Relaxed point defects in CuLi3Ga2Al2Ge8N16 (P1)

Each is one defect in a periodic cell, named by the atoms that it adds and removes. Nearby atoms may have rearranged, and its site needn't be the most stable one. Unless it was free, the lattice is the bulk crystal's, which may come from another functional.

Al in place of one Ge atom (Al9Cu4Ga8Ge31Li12N64, charge -1), relaxed in r2SCAN:
128
Lattice="6.3117 -7.019 -7.424 6.3356 7.0196 7.424 6.3116 -7.8602 7.4247" pbc="T T T"
Ge 6.299 -5.976 -4.999
N 7.769 -7.127 -4.827
N 9.52 -4.539 -3.567
N 6.271 -4.794 -3.54
Ge 7.876 -7.95 -3.157
N 9.433 -8.976 -3.116
Ge 4.729 -4.86 -2.515
Ga 7.903 -4.871 -2.527
N 7.988 -6.664 -1.795
N 10.948 -6.57 -1.778
Li 9.475 -9.913 -1.306
Li 3.163 -2.472 -1.308
Ge 6.322 -2.492 -1.275
Li 9.487 -2.476 -1.307
N 11.142 -11.038 -1.133
N 4.839 -3.604 -1.13
N 7.818 -3.581 -1.083
N 11.165 -3.603 -1.131
Ge 9.466 -6.814 -0.669
Cu 6.319 -6.806 -0.564
N 12.62 -8.747 0.174
N 9.467 -8.461 0.184
N 6.309 -1.317 0.184
N 12.632 -1.316 0.183
N 3.159 -1.026 0.179
N 9.483 -1.022 0.185
Al 11.066 -11.861 0.561
N 9.468 -5.42 0.586
Al 4.733 -4.409 0.561
Ge 7.904 -4.398 0.589
Al 11.057 -4.409 0.56
N 12.629 -12.821 0.901
N 6.325 -5.39 0.893
N 12.649 -5.388 0.891
Al 7.889 -8.797 1.185
Ge 11.044 -8.796 1.169
Al 7.903 -1.353 1.185
Al 1.581 -1.344 1.183
Ge 4.72 -1.349 1.175
Ge 11.051 -1.35 1.182
N 10.938 -10.517 1.882
N 4.63 -3.078 1.887
N 8.006 -3.085 1.913
N 10.951 -3.08 1.886
Li 9.464 -6.418 2.39
Ge 12.637 -6.419 2.447
Li 3.145 1.042 2.369
Ge 6.317 1.028 2.444
Li 9.479 1.024 2.386
N 11.139 -7.515 2.532
Ge 6.311 -6.416 2.454
N 4.824 -0.072 2.536
N 11.149 -0.081 2.545
N 7.78 -7.555 2.595
N 14.104 -7.552 2.589
N 7.789 -0.109 2.596
Li 12.644 -10.812 2.971
Ge 9.478 -10.744 3.005
Li 6.315 -3.361 2.997
Li 12.638 -3.36 2.991
Ge 3.164 -3.305 3.012
Ge 9.488 -3.31 3.017
N 6.276 -5.211 3.876
N 12.6 -5.209 3.872
N 9.52 -4.97 3.854
N 15.844 -4.965 3.853
N 6.286 2.231 3.877
N 9.531 2.477 3.855
N 9.44 -9.403 4.306
N 15.768 -9.404 4.314
Ge 7.89 -8.368 4.282
Ga 11.063 -8.359 4.274
Ge 14.213 -8.384 4.264
N 9.445 -1.961 4.311
Ga 4.748 -0.918 4.276
Ge 7.886 -0.94 4.275
Ga 11.069 -0.921 4.277
N 12.671 -9.436 4.536
N 6.348 -1.986 4.535
N 12.68 -1.992 4.538
Ge 4.733 -5.274 4.914
Ga 7.899 -5.273 4.939
Ge 11.052 -5.281 4.909
Ga 14.226 -5.297 4.903
Ga 7.914 2.145 4.904
Ge 4.734 2.167 4.903
N 8.001 -7.086 5.631
N 14.317 -7.091 5.624
N 10.958 -7 5.642
N 17.279 -6.996 5.645
N 8.003 0.354 5.629
N 10.96 0.443 5.652
Ge 6.345 -2.931 6.15
Li 9.468 -2.912 6.127
Ge 12.646 -2.917 6.149
Ge 6.336 4.53 6.152
N 7.816 -3.997 6.346
N 11.167 -4.025 6.29
N 14.146 -4.001 6.337
N 7.832 3.439 6.339
Ge 9.476 -7.207 6.781
Ge 15.795 -7.232 6.754
Ge 9.476 0.2 6.762
Cu 6.332 -7.203 6.874
Cu 12.648 -7.227 6.857
Cu 6.328 0.214 6.858
N 12.635 -1.735 7.603
N 9.484 -1.442 7.612
N 9.478 -5.838 8.01
N 15.791 -5.84 8.007
Al 7.906 -4.826 8.013
Al 11.035 -4.84 7.986
Ge 14.23 -4.822 8.01
N 9.479 1.602 8.01
Ge 7.917 2.623 8.013
N 12.651 -5.809 8.312
Al 7.9 -1.814 8.614
Ge 11.051 -1.782 8.602
N 8.006 -3.511 9.337
N 10.964 -3.5 9.316
N 14.327 -3.508 9.335
N 8.018 3.938 9.335
Li 9.478 0.599 9.811
N 11.154 -0.497 9.96
Li 12.638 -3.781 10.418
Ge 9.463 -3.724 10.412
Ga 11.073 -1.344 11.7
N 12.688 -2.412 11.963

One Cu vacancy (Al8Cu3Ga8Ge32Li12N64, charge -1), relaxed in r2SCAN:
127
Lattice="6.3117 -7.019 -7.424 6.3356 7.0196 7.424 6.3116 -7.8602 7.4247" pbc="T T T"
Ge 6.311 -5.994 -4.97
N 7.776 -7.135 -4.828
N 6.273 -4.781 -3.552
N 9.515 -4.54 -3.566
N 9.437 -8.982 -3.119
Ge 7.88 -7.939 -3.127
Ge 4.733 -4.876 -2.505
Ga 7.892 -4.893 -2.504
N 8.031 -6.656 -1.819
N 10.971 -6.576 -1.766
Li 9.474 -9.913 -1.308
Li 3.164 -2.478 -1.306
Ge 6.323 -2.499 -1.276
Li 9.484 -2.48 -1.305
N 11.152 -11.046 -1.133
N 4.837 -3.601 -1.133
N 7.818 -3.58 -1.083
N 11.164 -3.605 -1.135
Ge 9.455 -6.814 -0.679
N 12.624 -8.76 0.183
N 9.471 -8.462 0.185
N 6.309 -1.313 0.179
N 12.634 -1.316 0.178
N 3.157 -1.021 0.185
N 9.484 -1.022 0.185
Al 11.048 -11.848 0.561
N 9.467 -5.422 0.582
Al 4.752 -4.431 0.553
Ge 7.88 -4.426 0.584
Al 11.05 -4.412 0.556
N 12.639 -12.832 0.89
N 6.322 -5.377 0.901
N 12.648 -5.386 0.893
Al 7.883 -8.796 1.179
Ge 11.036 -8.79 1.173
Al 1.577 -1.356 1.188
Ge 4.727 -1.357 1.177
Al 7.903 -1.363 1.182
Ge 11.054 -1.352 1.181
N 10.947 -10.516 1.885
N 4.624 -3.08 1.879
N 8.014 -3.089 1.904
N 10.958 -3.081 1.883
Ge 6.311 -6.41 2.414
Li 9.465 -6.415 2.383
Ge 12.634 -6.412 2.448
Li 3.149 1.024 2.395
Ge 6.323 1.026 2.446
Li 9.48 1.024 2.394
N 11.142 -7.512 2.536
N 4.828 -0.074 2.536
N 11.153 -0.077 2.537
N 14.103 -7.55 2.595
N 7.782 -7.549 2.594
N 7.79 -0.113 2.593
Li 12.627 -10.8 2.995
Ge 9.483 -10.747 3.015
Li 6.317 -3.377 2.976
Li 12.64 -3.358 2.997
Ge 3.164 -3.303 3.008
Ge 9.487 -3.303 3.005
N 6.277 -5.222 3.878
N 12.601 -5.209 3.877
N 9.524 -4.964 3.854
N 15.844 -4.965 3.853
N 6.287 2.231 3.874
N 9.535 2.481 3.856
N 9.44 -9.398 4.311
N 15.76 -9.398 4.311
Ge 7.883 -8.373 4.267
Ga 11.062 -8.356 4.276
Ge 14.207 -8.373 4.275
N 9.454 -1.96 4.304
Ga 4.746 -0.919 4.28
Ge 7.898 -0.937 4.275
Ga 11.085 -0.903 4.302
N 12.671 -9.427 4.538
N 6.36 -2 4.53
N 12.686 -1.994 4.536
Ge 4.733 -5.281 4.903
Ga 7.903 -5.295 4.899
Ge 11.056 -5.268 4.912
Ga 14.227 -5.284 4.91
Ga 7.92 2.138 4.902
Ge 4.737 2.156 4.906
N 7.993 -7.087 5.629
N 14.316 -7.082 5.63
N 10.953 -6.99 5.647
N 17.275 -6.997 5.646
N 7.987 0.348 5.637
N 10.929 0.454 5.626
Ge 6.324 -2.915 6.147
Li 9.491 -2.892 6.116
Ge 6.336 4.524 6.147
Ge 12.649 -2.881 6.17
N 7.822 -4.002 6.339
N 11.169 -4.019 6.292
N 14.142 -3.997 6.341
N 7.832 3.437 6.337
Ge 9.495 0.206 6.743
Ge 9.469 -7.233 6.758
Ge 15.792 -7.233 6.758
Cu 6.32 -7.227 6.858
Cu 12.644 -7.224 6.861
Cu 6.334 0.21 6.869
N 12.642 -1.78 7.642
N 9.486 -1.441 7.608
N 9.47 -5.839 8.011
N 15.794 -5.839 8.011
Ge 7.905 -4.818 8.014
Al 11.059 -4.818 7.985
Ge 14.231 -4.81 8.013
N 9.479 1.597 8.008
Ge 7.922 2.618 8.01
N 12.65 -5.805 8.315
Al 7.911 -1.773 8.604
Ge 11.068 -1.771 8.589
N 8.003 -3.504 9.336
N 10.944 -3.498 9.317
N 14.34 -3.508 9.345
N 8.016 3.931 9.334
Li 9.481 0.602 9.806
N 11.154 -0.494 9.955
Li 12.638 -3.779 10.411
Ge 9.485 -3.727 10.438
Ga 11.074 -1.337 11.688
N 12.683 -2.412 11.961

Ga in place of one Ge atom (Al8Cu4Ga9Ge31Li12N64, charge -1), relaxed in r2SCAN:
128
Lattice="6.3117 -7.019 -7.424 6.3356 7.0196 7.424 6.3116 -7.8602 7.4247" pbc="T T T"
Ge 6.31 -5.991 -4.975
N 7.778 -7.132 -4.831
N 9.52 -4.556 -3.582
N 6.274 -4.793 -3.545
Ge 7.882 -7.952 -3.151
N 9.436 -8.978 -3.114
Ge 4.729 -4.855 -2.508
Ga 7.908 -4.862 -2.522
N 7.991 -6.662 -1.796
N 10.949 -6.573 -1.778
Li 9.478 -9.914 -1.305
Li 3.166 -2.476 -1.308
Ge 6.307 -2.486 -1.292
Li 9.481 -2.463 -1.319
N 11.153 -11.045 -1.131
N 4.832 -3.618 -1.116
N 7.81 -3.578 -1.083
N 11.161 -3.603 -1.133
Ge 9.467 -6.811 -0.665
Cu 6.32 -6.804 -0.566
N 12.624 -8.754 0.175
N 9.473 -8.46 0.184
N 6.305 -1.324 0.187
N 12.632 -1.316 0.182
N 3.158 -1.023 0.183
N 9.483 -1.016 0.19
Al 11.049 -11.846 0.564
N 9.465 -5.415 0.585
Al 4.728 -4.414 0.566
Ge 7.899 -4.395 0.582
Al 11.055 -4.405 0.558
N 12.644 -12.826 0.893
N 6.323 -5.39 0.893
N 12.637 -5.38 0.885
Al 7.893 -8.795 1.183
Ge 11.047 -8.784 1.182
Al 1.579 -1.358 1.181
Ge 4.728 -1.355 1.176
Al 7.902 -1.353 1.177
Ge 11.045 -1.348 1.173
N 10.945 -10.514 1.884
N 4.627 -3.081 1.891
N 8.004 -3.085 1.911
N 10.952 -3.075 1.886
Ge 6.31 -6.418 2.448
Li 9.468 -6.413 2.389
Ge 12.657 -6.426 2.442
Li 3.154 1.022 2.382
Ge 6.321 1.03 2.447
Li 9.478 1.025 2.391
N 11.137 -7.507 2.537
N 4.828 -0.075 2.536
N 11.154 -0.073 2.538
N 7.783 -7.55 2.594
N 14.117 -7.52 2.551
N 7.789 -0.11 2.596
Li 12.63 -10.791 3.004
Ge 9.48 -10.741 3.011
Li 6.314 -3.362 2.992
Li 12.638 -3.363 2.991
Ge 3.161 -3.309 3.015
Ge 9.487 -3.306 3.008
N 6.277 -5.209 3.875
N 12.604 -5.203 3.868
N 9.519 -4.962 3.855
N 15.846 -4.961 3.859
N 6.287 2.231 3.881
N 9.534 2.478 3.857
N 9.433 -9.4 4.308
N 15.807 -9.43 4.323
Ge 7.884 -8.378 4.272
Ga 11.079 -8.376 4.276
Ga 14.204 -8.38 4.277
N 9.448 -1.96 4.306
Ga 4.749 -0.918 4.275
Ge 7.894 -0.934 4.273
Ga 11.073 -0.919 4.276
N 12.622 -9.47 4.533
N 6.359 -1.993 4.536
N 12.683 -1.991 4.537
Ge 4.728 -5.284 4.91
Ga 7.903 -5.296 4.906
Ge 11.063 -5.283 4.898
Ga 14.225 -5.316 4.917
Ga 7.916 2.15 4.908
Ge 4.732 2.165 4.905
N 7.989 -7.087 5.629
N 10.95 -6.995 5.643
N 8.005 0.354 5.629
N 10.962 0.442 5.648
N 14.302 -7.057 5.679
N 17.282 -6.994 5.653
Li 9.489 -2.902 6.114
Ge 6.332 4.528 6.146
Ge 6.325 -2.915 6.152
Ge 12.651 -2.915 6.151
N 7.821 -4.004 6.339
N 11.167 -4.028 6.285
N 14.149 -3.991 6.342
N 7.831 3.442 6.342
Ge 9.471 -7.234 6.751
Ge 15.777 -7.223 6.753
Ge 9.48 0.201 6.764
Cu 6.32 -7.226 6.862
Cu 12.633 -7.235 6.861
Cu 6.327 0.218 6.857
N 12.636 -1.731 7.603
N 9.488 -1.453 7.596
N 9.473 -5.843 8.005
N 15.803 -5.836 8.028
Ge 7.915 -4.811 8.019
Al 11.061 -4.831 7.978
Ge 14.238 -4.819 8.011
N 9.475 1.598 8.012
Ge 7.908 2.615 8.013
N 12.652 -5.805 8.321
Al 7.906 -1.758 8.622
Ge 11.051 -1.775 8.601
N 8.016 -3.503 9.336
N 10.96 -3.503 9.296
N 14.331 -3.504 9.337
N 8.017 3.933 9.336
Li 9.466 0.6 9.824
N 11.155 -0.494 9.958
Li 12.637 -3.781 10.413
Ge 9.501 -3.709 10.449
Ga 11.059 -1.352 11.702
N 12.69 -2.411 11.96
